Relaxed structures from a DFT study of Al(N(CH3)2)(CH3) adsorbed on Al/Sc-terminated Al3Sc(111)

They can include metastable forms and reference structures, such as a clean host or a free molecule. Learned potentials proposed many of the starting structures, and made any amorphous part.

A slab (Al49C3H9NSc16), relaxed in rev-vdW-DF2 with the first 32 atoms held:
78
Lattice="11.5808 0 0 -5.7904 10.0292 0 0 0 25" pbc="T T F"
Sc 0 0 6
Al 2.895 0 6
Sc 5.79 0 6
Al 8.686 0 6
Al -1.448 2.507 6
Al 1.448 2.507 6
Al 4.343 2.507 6
Al 7.238 2.507 6
Sc -2.895 5.015 6
Al 0 5.015 6
Sc 2.895 5.015 6
Al 5.79 5.015 6
Al -4.343 7.522 6
Al -1.448 7.522 6
Al 1.448 7.522 6
Al 4.343 7.522 6
Al 1.448 0.836 8.364
Al 4.343 0.836 8.364
Al 7.238 0.836 8.364
Al 10.133 0.836 8.364
Sc 0 3.343 8.364
Al 2.895 3.343 8.364
Sc 5.79 3.343 8.364
Al 8.686 3.343 8.364
Al -1.448 5.85 8.364
Al 1.448 5.85 8.364
Al 4.343 5.85 8.364
Al 7.238 5.85 8.364
Sc -2.895 8.358 8.364
Al 0 8.358 8.364
Sc 2.895 8.358 8.364
Al 5.79 8.358 8.364
Sc 2.899 1.668 10.705
Sc 8.681 1.674 10.705
Sc -0.005 6.689 10.722
Sc 5.796 6.684 10.705
Al -0.002 1.704 10.757
Al 5.787 1.711 10.773
Al -1.435 4.16 10.755
Al 1.435 4.175 10.813
Al 4.342 4.179 10.801
Al 7.201 4.162 10.774
Al -2.896 6.716 10.766
Al 2.892 6.7 10.813
Al -4.311 9.175 10.757
Al -1.474 9.179 10.766
Al 1.47 9.191 10.755
Al 4.313 9.179 10.757
Sc -5.784 10.025 13.04
Sc 5.793 -0.001 13.062
Sc -2.894 5.012 13.063
Al -1.44 2.504 13.227
Al 1.412 2.46 13.162
Al 4.395 2.501 13.2
Al -0.043 4.938 13.188
Al 5.822 4.972 13.2
Al -1.456 7.527 13.213
Al 1.492 7.597 13.188
Al 4.366 7.576 13.164
Al 2.901 10.024 13.227
Al 7.238 2.507 13.266
Sc 2.892 5.016 13.317
Al -4.32 7.536 13.253
Al -2.897 10.002 13.253
Al 1.135 6.029 15.343
N 2.781 5.078 15.633
H 1.788 3.211 15.909
H 3.896 6.872 15.917
H 3.533 3.18 16.266
C 2.615 3.794 16.341
H 4.798 5.377 16.269
C 3.807 5.862 16.345
H -0.749 7.127 16.726
C 0.176 6.584 16.968
H 2.402 3.957 17.416
H 3.558 5.961 17.42
H -0.092 5.705 17.577
H 0.809 7.242 17.586

A slab (Al49C3H9NSc16), relaxed in rev-vdW-DF2 with the first 32 atoms held:
78
Lattice="11.5808 0 0 -5.7904 10.0292 0 0 0 25" pbc="T T F"
Sc 0 0 6
Al 2.895 0 6
Sc 5.79 0 6
Al 8.686 0 6
Al -1.448 2.507 6
Al 1.448 2.507 6
Al 4.343 2.507 6
Al 7.238 2.507 6
Sc -2.895 5.015 6
Al 0 5.015 6
Sc 2.895 5.015 6
Al 5.79 5.015 6
Al -4.343 7.522 6
Al -1.448 7.522 6
Al 1.448 7.522 6
Al 4.343 7.522 6
Al 1.448 0.836 8.364
Al 4.343 0.836 8.364
Al 7.238 0.836 8.364
Al 10.133 0.836 8.364
Sc 0 3.343 8.364
Al 2.895 3.343 8.364
Sc 5.79 3.343 8.364
Al 8.686 3.343 8.364
Al -1.448 5.85 8.364
Al 1.448 5.85 8.364
Al 4.343 5.85 8.364
Al 7.238 5.85 8.364
Sc -2.895 8.358 8.364
Al 0 8.358 8.364
Sc 2.895 8.358 8.364
Al 5.79 8.358 8.364
Sc 2.883 1.671 10.711
Sc 8.682 1.668 10.71
Sc -0.001 6.69 10.703
Sc 5.781 6.689 10.71
Al -0.005 1.706 10.76
Al 5.776 1.701 10.765
Al -1.452 4.186 10.791
Al 1.4 4.16 10.777
Al 4.355 4.16 10.764
Al 7.211 4.166 10.829
Al -2.895 6.691 10.796
Al 2.89 6.718 10.762
Al -4.324 9.18 10.755
Al -1.49 9.17 10.773
Al 1.465 9.18 10.757
Al 4.307 9.175 10.766
Sc 0.001 0.005 13.05
Al -1.383 2.503 13.145
Sc 2.887 5.018 13.064
Al -4.324 7.588 13.146
Sc -0.003 10.023 13.058
Al 7.29 2.408 13.205
Al 4.36 2.525 13.198
Al 0.019 4.995 13.207
Al 5.73 5.101 13.193
Al 1.457 7.537 13.243
Al 4.31 7.544 13.236
Al -1.449 7.554 13.215
Al -2.899 10.016 13.249
Al 2.889 9.982 13.222
Al 1.439 2.514 13.265
Sc 8.673 5.011 13.315
Al 6.893 3.989 15.315
N 8.543 4.928 15.626
H 9.652 3.128 15.902
H 7.561 6.8 15.908
C -2.026 4.131 16.345
H -1.033 4.617 16.294
C -3.206 6.204 16.348
H -2.282 6.81 16.296
H 4.983 2.903 16.669
C 5.913 3.429 16.927
H -2.294 4.017 17.414
H -3.44 6.029 17.417
H 6.528 2.753 17.542
H 5.651 4.302 17.546

A slab (Al49C3H9NSc16), relaxed in rev-vdW-DF2 with the first 32 atoms held:
78
Lattice="11.5808 0 0 -5.7904 10.0292 0 0 0 25" pbc="T T F"
Sc 0 0 6
Al 2.895 0 6
Sc 5.79 0 6
Al 8.686 0 6
Al -1.448 2.507 6
Al 1.448 2.507 6
Al 4.343 2.507 6
Al 7.238 2.507 6
Sc -2.895 5.015 6
Al 0 5.015 6
Sc 2.895 5.015 6
Al 5.79 5.015 6
Al -4.343 7.522 6
Al -1.448 7.522 6
Al 1.448 7.522 6
Al 4.343 7.522 6
Al 1.448 0.836 8.364
Al 4.343 0.836 8.364
Al 7.238 0.836 8.364
Al 10.133 0.836 8.364
Sc 0 3.343 8.364
Al 2.895 3.343 8.364
Sc 5.79 3.343 8.364
Al 8.686 3.343 8.364
Al -1.448 5.85 8.364
Al 1.448 5.85 8.364
Al 4.343 5.85 8.364
Al 7.238 5.85 8.364
Sc -2.895 8.358 8.364
Al 0 8.358 8.364
Sc 2.895 8.358 8.364
Al 5.79 8.358 8.364
Sc 2.888 1.676 10.715
Sc 8.687 1.665 10.715
Al 4.34 4.162 10.728
Sc 0.006 6.688 10.714
Al -4.329 9.204 10.728
Al -0.006 1.723 10.759
Al 5.789 1.701 10.771
Al -1.45 4.18 10.789
Al 1.4 4.158 10.76
Al 7.209 4.165 10.784
Al -2.898 6.718 10.785
Al 2.882 6.709 10.752
Sc 5.764 6.701 10.797
Al -1.474 9.18 10.771
Al 1.483 9.173 10.762
Al 4.316 9.193 10.752
Sc 0.023 0.018 13.021
Sc 2.892 4.986 13.021
Sc 0.029 10.012 13.046
Al 5.747 4.818 13.12
Sc 8.644 5.039 13.132
Al -4.195 7.659 13.124
Al 2.93 0.015 13.245
Al -1.427 2.531 13.249
Al 4.347 2.47 13.245
Al -0.01 4.985 13.248
Al 1.51 7.509 13.217
Al 2.938 9.981 13.218
Al 1.429 2.518 13.263
Al 7.255 2.452 13.254
Al -1.392 7.535 13.253
Al 4.384 7.499 13.531
Al 6.575 6.23 15.217
N 4.872 7.207 15.502
H 3.749 5.411 15.739
H 5.854 9.081 15.758
C 3.886 6.386 16.241
H 2.908 6.894 16.294
C 5.081 8.467 16.253
H 4.148 9.054 16.307
H 8.329 5.209 16.823
C 7.385 5.76 16.956
H 4.232 6.184 17.271
H 5.426 8.261 17.282
H 6.713 5.12 17.552
H 7.611 6.66 17.55

A slab (Al49C3H9NSc16), relaxed in rev-vdW-DF2 with the first 32 atoms held:
78
Lattice="11.5808 0 0 -5.7904 10.0292 0 0 0 25" pbc="T T F"
Sc 0 0 6
Al 2.895 0 6
Sc 5.79 0 6
Al 8.686 0 6
Al -1.448 2.507 6
Al 1.448 2.507 6
Al 4.343 2.507 6
Al 7.238 2.507 6
Sc -2.895 5.015 6
Al 0 5.015 6
Sc 2.895 5.015 6
Al 5.79 5.015 6
Al -4.343 7.522 6
Al -1.448 7.522 6
Al 1.448 7.522 6
Al 4.343 7.522 6
Al 1.448 0.836 8.364
Al 4.343 0.836 8.364
Al 7.238 0.836 8.364
Al 10.133 0.836 8.364
Sc 0 3.343 8.364
Al 2.895 3.343 8.364
Sc 5.79 3.343 8.364
Al 8.686 3.343 8.364
Al -1.448 5.85 8.364
Al 1.448 5.85 8.364
Al 4.343 5.85 8.364
Al 7.238 5.85 8.364
Sc -2.895 8.358 8.364
Al 0 8.358 8.364
Sc 2.895 8.358 8.364
Al 5.79 8.358 8.364
Sc 2.886 1.671 10.718
Sc 8.691 1.665 10.713
Al -1.417 4.168 10.747
Al 4.348 4.174 10.747
Al 7.224 4.171 10.748
Sc -0.003 6.689 10.716
Al -0.002 1.703 10.77
Al 5.787 1.711 10.774
Al 1.405 4.166 10.753
Al -2.897 6.726 10.759
Al 2.891 6.728 10.763
Sc 5.787 6.668 10.778
Al -4.323 9.177 10.768
Al -1.468 9.184 10.778
Al 1.458 9.184 10.775
Al 4.313 9.173 10.773
Sc -2.87 5.039 13.024
Sc 2.865 5.037 13.026
Sc 11.578 0.002 13.063
Sc 5.789 0.059 13.097
Al 4.203 2.518 13.126
Al 7.391 2.508 13.123
Al -1.394 2.546 13.227
Al 1.397 2.533 13.242
Al 4.286 7.55 13.239
Al -4.286 7.558 13.224
Al 1.444 7.564 13.25
Al -2.911 10.003 13.233
Al 2.9 9.994 13.228
Al -0.007 5.015 13.252
Al -1.447 7.556 13.254
Al 5.777 5.038 13.498
Al 5.799 2.673 15.201
N 5.809 4.633 15.505
H 7.926 4.705 15.722
H 3.697 4.716 15.767
C 7.019 5.083 16.227
C 4.617 5.085 16.256
H 4.571 6.186 16.304
H 7.071 6.184 16.269
H 5.846 0.6 16.743
C 5.817 1.688 16.91
H 4.627 4.689 17.288
H 7.03 4.692 17.261
H 4.918 1.905 17.51
H 6.701 1.951 17.514

A slab (Al49C3H9NSc16), relaxed in rev-vdW-DF2 with the first 32 atoms held:
78
Lattice="11.5808 0 0 -5.7904 10.0292 0 0 0 25" pbc="T T F"
Sc 0 0 6
Al 2.895 0 6
Sc 5.79 0 6
Al 8.686 0 6
Al -1.448 2.507 6
Al 1.448 2.507 6
Al 4.343 2.507 6
Al 7.238 2.507 6
Sc -2.895 5.015 6
Al 0 5.015 6
Sc 2.895 5.015 6
Al 5.79 5.015 6
Al -4.343 7.522 6
Al -1.448 7.522 6
Al 1.448 7.522 6
Al 4.343 7.522 6
Al 1.448 0.836 8.364
Al 4.343 0.836 8.364
Al 7.238 0.836 8.364
Al 10.133 0.836 8.364
Sc 0 3.343 8.364
Al 2.895 3.343 8.364
Sc 5.79 3.343 8.364
Al 8.686 3.343 8.364
Al -1.448 5.85 8.364
Al 1.448 5.85 8.364
Al 4.343 5.85 8.364
Al 7.238 5.85 8.364
Sc -2.895 8.358 8.364
Al 0 8.358 8.364
Sc 2.895 8.358 8.364
Al 5.79 8.358 8.364
Sc 2.889 1.677 10.71
Sc 8.687 1.681 10.709
Sc -0.001 6.696 10.721
Al 2.904 6.712 10.748
Sc 5.787 6.686 10.716
Al -0.002 1.714 10.771
Al 5.789 1.678 10.783
Al -1.428 4.175 10.755
Al 1.42 4.171 10.755
Al 4.367 4.165 10.76
Al 7.204 4.162 10.768
Al -2.906 6.718 10.756
Al -4.322 9.183 10.768
Al -1.473 9.186 10.807
Al 1.464 9.19 10.805
Al 4.308 9.181 10.777
Sc -2.898 5.021 13.05
Sc 2.892 5.023 13.049
Sc -0.003 0.008 13.059
Sc 5.787 0.005 13.194
Al 8.703 0.004 13.24
Al 7.238 2.547 13.205
Al 4.347 2.563 13.181
Al -0.011 5.003 13.167
Al 5.782 4.997 13.248
Al -4.333 7.544 13.235
Al -1.501 7.515 13.235
Al 1.508 7.529 13.203
Al 4.34 7.535 13.246
Al -2.931 10.023 13.222
Al -1.428 2.535 13.255
Al 1.43 2.524 13.26
H 5.71 1.051 15.277
Al 0.08 8.265 15.409
H 0.494 5.392 15.826
C 5.742 0.166 15.946
H 4.823 0.247 16.551
H 6.61 0.348 16.601
C 0.308 5.76 16.847
N 0.138 7.2 16.86
H -0.588 5.235 17.235
H 1.169 5.452 17.474
C -0.031 7.691 18.219
H -0.153 8.781 18.241
H -0.92 7.24 18.702
H 0.845 7.435 18.847
